Relaxed crystal structures

Ba4SrSn5O15 (P4/mmm), relaxed in r2SCAN:
{"group": "P4/mmm", "cell": {"a": 4.117, "c": 20.585}, "sites": [["Ba", "2g", 0, 0, 0.1979], ["Ba", "2g", 0, 0, 0.3994], ["Sr", "1a", 0, 0, 0], ["Sn", "1d", 0.5, 0.5, 0.5], ["Sn", "2h", 0.5, 0.5, 0.098], ["Sn", "2h", 0.5, 0.5, 0.2989], ["O", "1c", 0.5, 0.5, 0], ["O", "2e", 0, 0.5, 0.5], ["O", "2h", 0.5, 0.5, 0.1985], ["O", "2h", 0.5, 0.5, 0.3995], ["O", "4i", 0, 0.5, 0.0963], ["O", "4i", 0, 0.5, 0.2988]]}

BaSrLuBiO6 (Pc), relaxed in r2SCAN:
{"group": "Pc", "cell": {"a": 5.964, "b": 5.986, "c": 10.312, "beta": 125.24}, "sites": [["Ba", "2a", 0, 0.2384, 0], ["Sr", "2a", 0.4871, 0.2849, 0.4997], ["Lu", "2a", 0.7471, 0.2462, 0.2502], ["Bi", "2a", 0.2463, 0.2474, 0.7489], ["O", "2a", 0.0152, 0.4776, 0.7808], ["O", "2a", 0.0795, 0.03, 0.2902], ["O", "2a", 0.4407, 0.4859, 0.2166], ["O", "2a", 0.484, 0.0387, 0.7081], ["O", "2a", 0.5475, 0.2707, 0.9945], ["O", "2a", 0.922, 0.2407, 0.5051]]}

Sr3CaTi4O12 (Pm), relaxed in r2SCAN:
{"group": "Pm", "cell": {"a": 5.515, "b": 7.749, "c": 5.518, "beta": 90.17}, "sites": [["Ca", "1a", 0.0282, 0, 0.0035], ["Sr", "1a", 0.5112, 0, 0.5102], ["Sr", "1b", 1, 0.5, 0.0041], ["Sr", "1b", 0.4963, 0.5, 0.5047], ["Ti", "2c", 0.009, 0.2487, 0.5027], ["Ti", "2c", 0.512, 0.2471, 0.0072], ["O", "1a", 0.4649, 0, 0.05], ["O", "1a", 1.0061, 0, 0.4568], ["O", "1b", 0.5116, 0.5, 0.9716], ["O", "1b", -0.0207, 0.5, 0.547], ["O", "2c", 0.7267, 0.2615, 0.2788], ["O", "2c", 0.7645, 0.2151, 0.7843], ["O", "2c", 0.2565, 0.2346, 0.749], ["O", "2c", 0.2303, 0.2755, 0.2496]]}

BaSrAlTaO6 (F-43m), relaxed in r2SCAN:
{"group": "F-43m", "cell": {"a": 7.885}, "sites": [["Ba", "4c", 0.25, 0.25, 0.25], ["Sr", "4d", 0.75, 0.75, 0.75], ["Al", "4a", 0, 0, 0], ["Ta", "4b", 0.5, 0.5, 0.5], ["O", "24f", 0.2468, 0, 0]]}

SrZrO3 (Pnma), relaxed in PBEsol:
{"group": "Pnma", "cell": {"a": 5.814, "b": 8.163, "c": 5.757}, "sites": [["Sr", "4c", 0.033, 0.25, 0.4927], ["Zr", "4a", 0, 0, 0], ["O", "4c", 0.4793, 0.25, 0.5773], ["O", "8d", 0.2129, 0.5408, 0.7127]]}
